Relaxed point defects in Si13Al4PC15N3 (P3)

Each is one defect in a periodic cell, named by the atoms that it adds and removes. Nearby atoms may have rearranged, and its site needn't be the most stable one. Unless it was free, the lattice is the bulk crystal's, which may come from another functional.

N in place of one Al atom (Al11C45N10P3Si39, charge -2), loosely relaxed in r2SCAN:
108
Lattice="8.0112 4.6253 0 0 9.2505 0 0 0 15.13" pbc="T T T"
P 5.353 6.22 0.017
Si 0.032 0.023 0.052
N 0.057 2.315 0.481
C 2.643 1.553 1.811
C 7.893 7.614 1.806
C 7.988 10.789 1.804
C 2.648 4.622 1.869
C 5.292 6.161 1.859
C 5.307 9.25 1.898
C 7.981 13.811 1.93
C 5.312 3.076 1.954
C 2.642 7.709 1.97
Si 0.825 1.514 2.391
Si 0.832 4.56 2.352
Si 3.543 3.086 2.467
Si 6.204 4.585 2.489
Si 3.499 6.163 2.489
Si 0.876 7.68 2.497
Si 6.18 7.708 2.481
Si 3.527 9.242 2.473
Si 6.196 10.793 2.471
N 0.881 1.502 4.239
N 0.839 4.576 4.183
N 3.523 3.066 4.262
N 6.203 4.626 4.278
N 3.539 6.138 4.275
N 0.855 7.663 4.285
N 6.194 7.687 4.265
N 3.539 9.258 4.267
N 6.225 10.774 4.265
Al 1.742 3.049 4.949
Al 4.426 4.604 4.987
Al 1.744 6.116 4.963
Al 7.117 6.153 4.969
Al 4.417 7.696 4.981
Al 1.755 9.227 4.974
Al 7.098 9.226 4.964
Al 4.433 10.786 4.978
Al 7.095 12.321 4.99
C 1.769 3.076 6.937
C 1.769 6.153 6.948
C 7.113 6.159 6.949
C 4.443 7.702 6.949
C 7.114 9.245 6.942
C 4.443 10.787 6.949
C 4.444 4.617 6.956
C 1.773 9.242 6.95
C 7.11 12.329 6.96
Si 0.881 1.54 7.559
Si 3.554 3.083 7.558
Si 0.883 4.617 7.56
Si 6.225 4.623 7.568
Si 3.556 6.167 7.561
Si 0.886 7.709 7.563
Si 6.229 7.708 7.559
Si 3.556 9.246 7.559
Si 6.222 10.791 7.562
C 0.889 1.554 9.466
C 3.563 3.094 9.464
C 0.894 4.634 9.462
C 6.232 4.632 9.479
C 3.571 6.184 9.47
C 0.895 7.727 9.476
C 6.243 7.72 9.467
C 3.566 9.255 9.46
C 6.23 10.802 9.469
Si -0.001 0.026 10.11
Si 2.675 1.55 10.075
Si 0.01 3.101 10.115
Si 5.342 3.094 10.109
Si 2.678 4.647 10.084
Si 0.005 6.182 10.081
Si 5.36 6.185 10.099
Si 2.68 7.726 10.106
Si 5.348 9.26 10.095
C 2.682 1.557 11.94
C 0 0.051 12.022
C 0.039 3.132 12.026
C 5.347 3.104 12.03
C 2.693 4.672 11.961
C 0.014 6.2 11.95
C 5.385 6.198 11.996
C 2.685 7.738 12.022
C 5.357 9.266 11.984
Si 1.852 3.116 12.633
Si 4.464 4.682 12.624
Si 1.771 6.182 12.604
Si 4.493 7.726 12.627
Si 1.789 9.31 12.619
Si 4.437 10.794 12.63
Si 7.157 12.354 12.627
Si 7.162 6.258 12.702
Si 7.142 9.307 12.661
C 2.182 3.099 14.398
C 4.491 4.816 14.508
C 1.691 6.126 14.495
C 4.583 7.69 14.53
C 1.763 9.425 14.506
C 7.053 9.503 14.471
C 4.359 10.688 14.518
C 7.273 12.338 14.509
C 7.108 6.212 14.757
P 2.67 1.606 15.068
Al 5.34 3.089 15.08
Si 2.691 4.644 15.087
Al 2.666 7.742 15.104
Si 5.39 9.266 15.116
P 7.99 10.793 15.059

N in place of one Al atom (Al11C45N10P3Si39, charge -4), loosely relaxed in r2SCAN:
108
Lattice="8.0112 4.6253 0 0 9.2505 0 0 0 15.13" pbc="T T T"
Si 0.002 0.012 0.011
Si 2.674 4.64 0.013
C 2.666 1.564 1.775
C 5.325 6.185 1.821
C 5.392 9.263 1.771
C 8.005 10.802 1.778
C 2.667 4.645 1.897
C 7.996 4.64 1.878
C 2.656 7.732 1.929
C 8.006 7.727 1.901
C 5.33 3.097 1.959
Si 3.609 9.25 2.41
Si 0.86 1.566 2.532
Si 3.563 3.095 2.509
Si 0.866 4.607 2.505
Si 6.22 4.62 2.507
Si 3.517 6.222 2.526
Si 0.892 7.732 2.53
Si 6.244 7.746 2.525
Si 6.205 10.798 2.513
N 3.94 9.335 3.991
N 0.804 1.637 4.208
N 0.732 7.542 4.182
N 6.223 7.692 4.249
N 3.517 3.104 4.276
N 0.86 4.62 4.271
N 6.183 4.657 4.271
N 3.484 6.196 4.287
N 6.221 10.813 4.279
Al 7.133 6.197 4.945
Al 1.729 3.005 4.965
Al 4.403 4.674 4.986
Al 1.683 6.205 4.97
Al 7.046 9.219 4.952
Al 4.344 10.748 4.993
Al 7.122 12.344 4.964
Al 3.878 7.952 5.146
N 2.555 9.125 5.907
C 7.127 6.147 6.943
C 1.781 3.046 6.955
C 4.438 4.608 6.962
C 1.769 6.132 6.961
C 4.488 7.643 7.035
C 7.115 9.226 6.955
C 4.484 10.797 6.981
C 7.108 12.309 6.96
C 1.762 9.174 7.147
Si 3.569 3.058 7.54
Si 0.885 4.591 7.533
Si 6.232 4.61 7.526
Si 6.237 7.676 7.541
Si 3.566 9.219 7.469
Si 6.231 10.781 7.547
Si 0.884 1.51 7.55
Si 3.56 6.16 7.561
Si 0.866 7.654 7.588
C 0.887 1.525 9.479
C 3.562 3.073 9.469
C 0.89 4.603 9.47
C 6.227 4.612 9.46
C 3.548 6.154 9.48
C 0.879 7.685 9.499
C 6.25 7.696 9.477
C 3.594 9.243 9.505
C 6.24 10.779 9.478
Si 5.34 6.163 10.047
Si 0.007 3.066 10.088
Si 2.67 4.615 10.069
Si 0.002 6.152 10.07
Si 2.68 7.718 10.069
Si 5.35 9.242 10.076
Si 2.685 10.77 10.051
Si 5.344 12.322 10.072
Si 8.009 13.864 10.065
C 2.672 1.545 11.947
C 0.01 6.163 11.949
C 5.344 6.165 11.941
C 0 0 11.976
C 0.009 3.077 12.015
C 2.674 4.625 11.975
C 2.673 7.71 12.015
C 5.36 9.247 11.985
C 5.346 12.335 12.01
Si 1.812 3.075 12.594
Si 4.452 4.655 12.598
Si 1.767 6.158 12.598
Si 7.102 6.156 12.599
Si 4.481 7.702 12.591
Si 1.782 9.284 12.597
Si 7.135 9.277 12.585
Si 4.435 10.778 12.588
Si 7.152 12.323 12.597
C 7.125 9.399 14.441
C 1.921 3.056 14.478
C 4.429 4.775 14.495
C 1.683 6.097 14.487
C 7.014 6.094 14.49
C 4.587 7.67 14.478
C 1.757 9.409 14.488
C 4.355 10.725 14.471
C 7.257 12.294 14.488
P 2.674 1.568 15.093
Al 0.002 3.101 15.1
Al 5.343 3.089 15.122
P 0.002 6.169 15.095
P 5.337 6.185 15.11
Al 2.669 7.723 15.111
Si 5.383 9.262 15.08

N in place of one Al atom (Al11C45N10P3Si39, charge +1, atomic moments summing to 0.6 μB), loosely relaxed in r2SCAN:
108
Lattice="8.0112 4.6253 0 0 9.2505 0 0 0 15.13" pbc="T T T"
Si 0.034 0.047 0.015
P 0.049 6.115 0.003
P 5.318 6.242 0.004
Si 5.307 9.232 0.024
N 7.65 7.74 0.136
C 7.9 7.73 1.676
C 2.658 1.558 1.806
C 5.302 6.182 1.838
C 8.001 10.799 1.826
C 2.667 4.626 1.88
C 7.988 4.629 1.886
C 5.301 9.269 1.902
C 5.331 3.092 1.959
C 2.644 7.719 1.964
Si 0.848 1.562 2.404
Si 0.873 4.609 2.414
Si 3.569 3.096 2.496
Si 6.206 4.615 2.497
Si 3.511 6.183 2.504
Si 0.888 7.724 2.5
Si 6.175 7.731 2.482
Si 3.524 9.241 2.501
Si 6.193 10.809 2.5
N 0.862 1.576 4.186
N 0.851 4.604 4.193
N 6.207 7.704 4.243
N 3.533 3.075 4.267
N 6.213 4.645 4.267
N 3.548 6.154 4.272
N 0.847 7.702 4.268
N 3.534 9.276 4.27
N 6.229 10.784 4.269
Al 1.759 3.084 4.971
Al 4.434 4.618 5.001
Al 1.753 6.156 4.978
Al 7.105 6.173 4.979
Al 4.421 7.711 4.992
Al 7.103 9.243 4.983
Al 1.749 9.26 4.975
Al 4.439 10.796 5.002
Al 7.094 12.337 5.004
C 1.774 3.074 6.942
C 7.119 6.159 6.946
C 1.771 9.244 6.947
C 7.12 9.242 6.948
C 4.447 4.616 6.961
C 1.772 6.156 6.95
C 4.449 7.701 6.953
C 4.448 10.783 6.961
C 7.112 12.326 6.965
Si 0.885 1.538 7.555
Si 3.559 3.079 7.557
Si 0.889 4.617 7.555
Si 6.228 4.622 7.563
Si 3.558 6.164 7.559
Si 0.883 7.706 7.562
Si 6.234 7.706 7.555
Si 3.56 9.243 7.558
Si 6.227 10.787 7.563
C 0.896 1.537 9.467
C 3.569 3.082 9.467
C 0.902 4.622 9.467
C 6.235 4.625 9.477
C 3.569 6.172 9.475
C 0.892 7.708 9.491
C 6.25 7.71 9.47
C 3.571 9.24 9.473
C 6.235 10.788 9.476
Si 0.022 3.084 10.077
Si 2.686 4.629 10.073
Si 8.01 4.636 10.091
Si 0.003 6.157 10.078
Si 5.358 6.176 10.073
Si 2.677 7.71 10.096
Si 5.356 9.247 10.083
Si 2.683 10.789 10.059
Si 5.348 12.335 10.087
C 2.698 10.787 11.946
C 0.055 3.088 12.009
C 2.705 4.64 11.981
C 8.008 4.647 12.033
C 0.005 6.146 11.991
C 5.377 6.191 11.98
C 2.674 7.714 12.031
C 5.372 9.244 12.009
C 5.358 12.339 12.022
Si 1.851 3.081 12.584
Si 4.488 4.669 12.593
Si 1.777 6.152 12.601
Si 7.142 6.229 12.627
Si 4.473 7.708 12.608
Si 7.158 9.217 12.621
Si 1.792 9.29 12.598
Si 4.456 10.782 12.591
Si 7.156 12.318 12.604
C 2.119 3.053 14.436
C 4.519 4.795 14.497
C 1.699 6.068 14.506
C 4.532 7.684 14.516
C 1.765 9.415 14.5
C 4.389 10.713 14.494
C 7.268 12.258 14.499
C 7.08 6.394 14.639
C 7.145 9.122 14.628
Si 2.738 4.641 15.124
Al 2.638 7.72 15.115
P 2.705 10.794 15.094
Al 5.362 12.339 15.111

N in place of one Al atom (Al11C45N10P3Si39, charge -1, atomic moments summing to 0.6 μB), loosely relaxed in r2SCAN:
108
Lattice="8.0112 4.6253 0 0 9.2505 0 0 0 15.13" pbc="T T T"
P 5.339 6.236 0.01
Si 0.038 9.262 0.041
N 0.086 2.323 0.449
C 2.648 1.548 1.816
C 5.294 6.162 1.849
C 7.916 7.603 1.781
C 7.987 10.781 1.804
C 2.648 4.616 1.87
C 5.307 9.257 1.89
C 7.99 13.822 1.923
C 5.318 3.08 1.956
C 2.644 7.706 1.966
Si 0.851 1.502 2.437
Si 0.841 4.561 2.365
Si 3.552 3.084 2.478
Si 6.208 4.588 2.493
Si 3.501 6.163 2.492
Si 0.88 7.679 2.498
Si 6.18 7.713 2.464
Si 3.533 9.233 2.48
Si 6.196 10.794 2.479
N 0.885 1.506 4.247
N 0.843 4.573 4.18
N 6.208 7.685 4.244
N 3.527 3.063 4.264
N 6.209 4.628 4.276
N 3.546 6.135 4.272
N 0.856 7.664 4.28
N 3.543 9.255 4.266
N 6.227 10.773 4.266
Al 1.75 3.053 4.962
Al 4.431 4.602 4.993
Al 1.749 6.119 4.967
Al 7.116 6.153 4.977
Al 4.426 7.694 4.98
Al 1.761 9.222 4.982
Al 7.102 9.226 4.967
Al 4.437 10.783 4.985
Al 7.098 12.32 4.995
C 1.772 3.076 6.942
C 1.772 6.153 6.949
C 4.447 7.701 6.948
C 7.117 9.243 6.943
C 4.446 4.617 6.959
C 7.115 6.161 6.95
C 1.774 9.242 6.952
C 4.445 10.786 6.952
C 7.113 12.329 6.962
Si 0.883 1.54 7.56
Si 3.557 3.082 7.56
Si 0.885 4.617 7.56
Si 6.227 4.624 7.568
Si 3.559 6.166 7.562
Si 0.887 7.709 7.563
Si 6.231 7.708 7.56
Si 3.557 9.246 7.558
Si 6.224 10.791 7.562
C 0.89 1.556 9.469
C 3.565 3.094 9.467
C 0.896 4.634 9.466
C 6.234 4.634 9.479
C 3.571 6.181 9.476
C 0.896 7.726 9.476
C 6.243 7.722 9.469
C 3.565 9.257 9.463
C 6.232 10.801 9.468
Si 0.001 0.026 10.101
Si 2.675 1.554 10.074
Si 0.01 3.102 10.109
Si 5.345 3.094 10.102
Si 2.679 4.642 10.085
Si 0.006 6.182 10.078
Si 5.362 6.187 10.092
Si 2.679 7.726 10.101
Si 5.346 9.263 10.09
C 0.003 0.049 12.019
C 2.68 1.565 11.95
C 0.026 3.134 12.03
C 5.35 3.106 12.027
C 2.694 4.66 11.978
C 0.012 6.199 11.95
C 5.386 6.202 11.997
C 2.683 7.734 12.022
C 5.352 9.27 11.983
Si 1.823 3.111 12.622
Si 4.473 4.685 12.612
Si 1.768 6.18 12.602
Si 4.488 7.731 12.619
Si 1.791 9.306 12.614
Si 4.438 10.798 12.619
Si 7.157 12.354 12.62
Si 7.162 6.247 12.677
Si 7.131 9.315 12.656
C 2.055 3.079 14.453
C 4.484 4.814 14.503
C 1.679 6.115 14.496
C 4.575 7.702 14.522
C 1.764 9.415 14.504
C 7.036 9.512 14.469
C 4.34 10.725 14.511
C 7.269 12.339 14.508
C 7.121 6.219 14.73
P 2.66 1.581 15.086
Al 5.35 3.095 15.091
Si 2.682 4.652 15.1
Al 2.662 7.732 15.103
Si 5.373 9.285 15.112
P 7.983 10.793 15.064

N in place of one Al atom (Al11C45N10P3Si39, charge -3, atomic moments summing to 0.6 μB), loosely relaxed in r2SCAN:
108
Lattice="8.0112 4.6253 0 0 9.2505 0 0 0 15.13" pbc="T T T"
Si 2.666 4.645 0.007
Si 8.01 4.643 0.012
C 2.657 1.577 1.782
C 5.322 6.191 1.82
C 5.368 9.273 1.803
C 8.004 10.814 1.781
C 2.662 4.658 1.892
C 7.997 4.656 1.882
C 2.657 7.746 1.936
C 7.991 7.743 1.931
C 5.331 3.108 1.955
Si 3.581 9.274 2.442
Si 0.858 1.58 2.545
Si 3.562 3.112 2.5
Si 0.866 4.63 2.508
Si 6.223 4.63 2.504
Si 3.518 6.228 2.517
Si 0.891 7.746 2.531
Si 6.225 7.754 2.523
Si 6.208 10.813 2.497
N 3.811 9.389 4.06
N 0.811 1.67 4.235
N 0.739 7.581 4.189
N 3.529 3.132 4.268
N 0.877 4.666 4.277
N 6.194 4.67 4.271
N 3.523 6.208 4.281
N 6.151 7.72 4.279
N 6.234 10.817 4.267
Al 1.739 3.06 4.958
Al 4.417 4.683 4.98
Al 7.132 6.205 4.958
Al 1.729 6.28 4.989
Al 7.077 9.243 4.96
Al 4.415 10.808 4.952
Al 7.129 12.361 4.961
Al 4.125 7.899 5.077
N 2.576 8.82 5.986
C 1.786 3.052 6.948
C 4.452 10.778 6.948
C 4.44 4.603 6.957
C 1.768 6.129 6.976
C 7.141 6.131 6.95
C 4.525 7.633 7.038
C 7.12 9.22 6.957
C 7.076 12.291 6.957
C 1.732 9.125 7.065
Si 0.908 1.507 7.518
Si 3.564 3.059 7.536
Si 0.89 4.589 7.539
Si 6.227 4.603 7.533
Si 3.602 9.204 7.489
Si 6.211 10.762 7.542
Si 3.564 6.154 7.558
Si 0.819 7.622 7.588
Si 6.265 7.665 7.559
C 0.896 1.508 9.45
C 3.563 3.065 9.46
C 0.892 4.592 9.469
C 6.228 4.604 9.46
C 3.553 6.147 9.477
C 0.876 7.673 9.494
C 6.257 7.685 9.481
C 3.582 9.225 9.468
C 6.23 10.769 9.469
Si 2.683 10.764 10.042
Si 0.014 3.054 10.083
Si 2.672 4.608 10.068
Si 5.343 6.154 10.055
Si 2.673 7.7 10.073
Si 5.35 9.228 10.07
Si 8.008 10.763 10.068
Si 5.341 12.318 10.074
Si 8.01 13.856 10.064
C 0.001 6.161 11.946
C 5.342 6.162 11.944
C 2.672 10.79 11.937
C 0.008 3.071 12.009
C 2.673 4.622 11.972
C 2.668 7.708 12.011
C 5.348 9.244 11.974
C 5.342 12.332 12.008
C 8.009 13.874 11.971
Si 1.809 3.074 12.594
Si 4.449 4.653 12.6
Si 1.761 6.154 12.596
Si 7.1 6.153 12.601
Si 4.475 7.698 12.593
Si 1.778 9.282 12.595
Si 7.127 9.273 12.585
Si 4.431 10.778 12.59
Si 7.147 12.323 12.597
C 1.908 3.058 14.481
C 4.424 4.778 14.496
C 1.675 6.101 14.484
C 7.011 6.1 14.492
C 4.579 7.675 14.481
C 1.751 9.411 14.486
C 7.108 9.401 14.451
C 4.344 10.727 14.477
C 7.252 12.3 14.488
P 2.662 1.571 15.094
Al 5.337 3.093 15.117
P 5.333 6.189 15.105
Al 2.662 7.727 15.115
Al 8.002 7.73 15.117
Si 5.365 9.265 15.097
P 8.006 10.8 15.092

N in place of one Si atom (Al12C45N10P3Si38, charge +1), loosely relaxed in r2SCAN:
108
Lattice="8.0112 4.6253 0 0 9.2505 0 0 0 15.13" pbc="T T T"
C 2.671 1.546 1.82
C 0.001 6.171 1.831
C 5.341 6.174 1.824
C 0.003 0.004 1.895
C 2.673 4.629 1.903
C 5.343 9.254 1.892
C 0 3.085 1.973
C 5.342 3.087 1.964
C 2.671 7.711 1.961
Si 0.877 1.548 2.5
Si 3.58 3.088 2.499
Si 0.89 4.607 2.496
Si 6.231 4.609 2.487
Si 3.547 6.182 2.5
Si 0.909 7.723 2.499
Si 6.242 7.718 2.5
Si 3.56 9.233 2.476
Si 6.21 10.803 2.499
N 0.912 1.52 4.292
N 3.548 3.061 4.291
N 0.889 4.642 4.279
N 6.229 4.641 4.267
N 3.579 6.167 4.292
N 0.881 7.707 4.291
N 6.201 7.7 4.292
N 3.559 9.267 4.252
N 6.232 10.779 4.291
Al 1.773 3.083 4.995
Al 4.452 4.615 4.983
Al 1.783 6.166 4.996
Al 7.122 6.163 4.982
Al 4.422 7.745 5.005
Al 1.821 9.241 5.006
Al 7.12 9.241 4.995
Al 4.433 10.756 5.008
Al 7.112 12.336 4.983
C 1.769 3.083 6.963
C 4.452 4.611 6.953
C 1.772 6.147 6.962
C 7.115 6.15 6.954
C 4.341 7.878 7.034
C 1.98 9.237 7.034
C 7.128 9.239 6.962
C 4.347 10.607 7.035
C 7.112 12.328 6.953
Si 0.918 1.556 7.589
Si 3.527 3.057 7.588
Si 0.887 4.617 7.574
Si 6.227 4.614 7.572
Si 3.522 6.186 7.589
Si 0.928 7.685 7.588
Si 6.23 7.741 7.589
N 3.558 9.239 7.605
Si 6.224 10.748 7.588
C 3.559 9.247 9.254
C 0.878 1.543 9.472
C 3.563 3.09 9.472
C 0.888 4.619 9.473
C 6.229 4.618 9.47
C 3.559 6.158 9.472
C 0.884 7.705 9.472
C 6.238 7.702 9.472
C 6.232 10.796 9.472
Si 2.665 1.55 10.017
Si 2.665 7.7 10.044
Si 5.35 9.251 10.03
Si 0.002 3.088 10.103
Si 5.342 3.087 10.1
Si 2.665 4.625 10.089
Si 8.006 4.625 10.085
Si 0.001 6.163 10.076
Si 5.344 6.163 10.073
C 5.321 9.253 11.942
C 2.682 10.777 11.911
C 0 3.084 12.019
C 5.342 3.087 12.019
C 2.674 4.628 11.98
C 8.01 4.629 11.98
C 0 6.173 11.951
C 5.344 6.169 11.951
C 2.68 7.727 11.981
Si 1.809 3.073 12.585
Si 4.451 4.658 12.603
Si 1.762 6.161 12.588
Si 7.101 6.158 12.605
Si 4.476 7.702 12.587
Si 1.78 9.282 12.587
Si 7.116 9.283 12.586
Si 4.431 10.783 12.588
Si 7.146 12.33 12.603
C 1.917 3.04 14.491
C 4.431 4.772 14.502
C 1.68 6.096 14.494
C 7.019 6.093 14.504
C 4.583 7.671 14.491
C 1.761 9.396 14.49
C 7.096 9.398 14.492
C 4.348 10.716 14.491
C 7.254 12.296 14.501
Si 0.008 0.007 15.123
P 2.672 1.549 15.087
Al 0.001 3.09 15.107
Al 5.34 3.088 15.105
Si 2.678 4.632 15.123
P -0.001 6.18 15.09
P 5.341 6.179 15.091
Al 2.671 7.716 15.104
Si 5.346 9.257 15.12

N in place of one Si atom (Al12C45N10P3Si38, charge -1), loosely relaxed in r2SCAN:
108
Lattice="8.0112 4.6253 0 0 9.2505 0 0 0 15.13" pbc="T T T"
Si 0.054 9.272 0.01
Si 5.342 9.263 0.001
C 0.005 6.176 1.831
C 5.344 6.178 1.829
C 2.693 1.581 1.877
C 2.678 4.639 1.901
C 7.998 4.636 1.93
C 5.346 9.259 1.902
C 0.007 3.091 1.969
C 5.346 3.098 1.972
C 2.68 7.714 1.982
Si 0.887 1.554 2.502
Si 3.584 3.104 2.513
Si 0.896 4.611 2.493
Si 6.233 4.615 2.504
Si 3.547 6.187 2.498
Si 0.911 7.73 2.496
Si 6.252 7.723 2.493
Si 3.558 9.247 2.499
Si 6.218 10.81 2.494
N 0.905 1.535 4.288
N 3.555 3.088 4.297
N 0.893 4.642 4.274
N 6.224 4.643 4.289
N 3.581 6.153 4.283
N 0.876 7.696 4.281
N 6.218 7.699 4.275
N 3.567 9.267 4.284
N 6.248 10.781 4.275
Al 1.781 3.085 4.996
Al 4.453 4.62 5.014
Al 1.789 6.165 4.992
Al 7.125 6.165 4.995
Al 4.448 7.706 4.993
Al 1.783 9.242 4.99
Al 7.123 9.241 4.993
Al 4.457 10.797 4.996
Al 7.115 12.335 4.992
C 1.781 3.07 6.958
C 4.451 4.608 6.974
C 1.782 6.147 6.954
C 7.118 6.15 6.957
C 4.452 7.689 6.955
C 1.78 9.233 6.951
C 7.121 9.233 6.959
C 4.453 10.779 6.958
C 7.116 12.317 6.954
Si 0.891 7.693 7.547
Si 3.565 9.235 7.548
Si 0.888 1.533 7.55
Si 3.562 3.07 7.571
Si 0.892 4.61 7.563
Si 6.232 4.609 7.569
Si 3.56 6.154 7.567
Si 6.233 7.696 7.564
Si 6.23 10.782 7.563
C 0.885 1.538 9.44
C 0.89 7.69 9.437
C 3.572 9.235 9.437
C 3.563 3.068 9.485
C 0.892 4.611 9.471
C 6.236 4.607 9.477
C 3.558 6.157 9.471
C 6.236 7.699 9.471
C 6.23 10.783 9.471
Si 2.659 10.757 10.045
Si 0.005 3.072 10.09
Si 2.673 4.616 10.088
Si 0.004 6.161 10.063
Si 5.345 6.159 10.074
Si 2.662 7.718 10.057
Si 0.028 9.24 10.051
Si 5.341 9.243 10.075
Si 5.344 12.325 10.103
C 0.211 9.239 11.936
N 1.788 9.234 11.9
C 2.567 10.596 11.919
C 0.003 3.083 12.02
C 2.675 4.617 11.99
C 0.001 6.161 11.95
C 5.35 6.166 11.958
C 2.573 7.872 11.958
C 5.349 9.25 11.98
C 5.34 12.331 12.029
Si 1.789 3 12.631
Si 4.453 4.652 12.609
Si 7.173 6.137 12.62
Si 1.744 6.209 12.614
Si 4.443 7.743 12.612
Si 7.124 9.277 12.611
Si 4.384 10.726 12.632
Si 7.215 12.337 12.622
C 1.922 3.04 14.52
C 4.434 4.774 14.507
C 1.682 6.103 14.511
C 7.025 6.089 14.514
C 4.581 7.674 14.509
C 7.105 9.396 14.511
C 4.343 10.719 14.524
C 7.265 12.303 14.519
C 1.762 9.415 14.673
Al 0.012 3.083 15.112
Al 5.346 3.088 15.108
Si 2.677 4.635 15.124
P 0.007 6.184 15.099
P 5.346 6.181 15.092
Al 2.651 7.767 15.097
P 2.643 10.764 15.121

N in place of one Si atom (Al12C45N10P3Si38, charge -3), loosely relaxed in r2SCAN:
108
Lattice="8.0112 4.6253 0 0 9.2505 0 0 0 15.13" pbc="T T T"
Al 0.036 3.117 0.009
Al 5.341 3.099 0.003
Si 2.631 4.61 0.022
Si 8.004 4.632 0.007
Si 5.365 9.258 0.007
P 7.993 10.827 0.027
C 5.353 6.177 1.831
C 2.72 10.704 1.783
C 7.951 10.898 1.757
C 2.56 4.471 1.89
C 5.378 9.252 1.897
C 8.01 13.87 1.892
C 0.243 3.106 1.954
C 5.331 3.085 1.972
C 2.664 7.688 1.963
Si 0.935 1.509 2.46
Si 3.551 3.035 2.474
Si 6.232 4.594 2.489
Si 3.459 6.119 2.506
Si 0.874 7.662 2.474
Si 6.377 7.773 2.507
Si 3.595 9.183 2.478
Si 6.275 10.815 2.477
N 1.443 3.739 2.59
N 0.903 1.509 4.242
N 3.57 3.073 4.256
N 6.227 4.653 4.277
N 3.555 6.153 4.283
N 0.869 7.728 4.268
N 6.227 7.713 4.282
N 3.566 9.258 4.264
N 6.215 10.802 4.273
Al 1.709 3.205 4.734
N 0.808 4.745 4.844
Al 4.433 4.609 4.976
Al 1.752 6.203 5.039
Al 7.146 6.18 4.973
Al 4.449 7.698 4.975
Al 1.773 9.26 4.974
Al 7.085 9.286 5.047
Al 4.438 10.811 4.977
Al 7.116 12.328 4.978
C 1.783 3.058 6.904
C 4.435 4.629 6.957
C 1.799 6.226 7.018
C 7.108 6.171 6.955
C 4.439 7.706 6.957
C 1.767 9.256 6.953
C 7.034 9.255 7.025
C 4.433 10.796 6.955
C 7.11 12.331 6.964
Si 0.875 4.629 7.406
Si 0.895 1.571 7.528
Si 3.521 3.086 7.528
Si 6.218 4.63 7.549
Si 3.548 9.254 7.543
Si 3.55 6.182 7.571
Si 0.89 7.728 7.572
Si 6.21 7.716 7.572
Si 6.199 10.798 7.575
C 0.878 4.631 9.429
C 0.877 1.553 9.457
C 3.55 3.093 9.458
C 6.218 4.632 9.469
C 3.558 6.175 9.486
C 0.877 7.731 9.484
C 6.217 7.707 9.485
C 3.551 9.253 9.461
C 6.207 10.812 9.485
Si 2.659 1.554 10.053
Si 5.321 3.102 10.092
Si 2.648 4.635 10.06
Si 8 4.648 10.076
Si 5.332 6.173 10.083
Si 2.661 7.718 10.092
Si 8.008 7.729 10.071
Si 5.332 9.259 10.078
Si 8.005 10.796 10.05
C 2.667 1.546 11.941
C 8.002 10.808 11.94
C 5.324 3.103 12.015
C 2.657 4.638 11.973
C 8.001 4.65 11.973
C 5.334 6.177 11.968
C 2.663 7.718 12.019
C 8.007 7.726 12.01
C 5.335 9.26 11.98
Si 1.801 3.08 12.595
Si 4.43 4.667 12.619
Si 1.744 6.163 12.613
Si 7.098 6.178 12.614
Si 4.468 7.712 12.613
Si 1.768 9.287 12.6
Si 7.118 9.297 12.61
Si 4.429 10.793 12.602
Si 7.134 12.347 12.595
C 1.925 3.019 14.472
C 4.41 4.781 14.523
C 1.658 6.089 14.497
C 7.017 6.116 14.515
C 4.578 7.676 14.507
C 1.753 9.382 14.49
C 7.105 9.407 14.494
C 4.358 10.715 14.491
C 7.239 12.316 14.458
P 5.338 6.184 15.118
Al 2.658 7.694 15.123
P 2.682 10.775 15.093
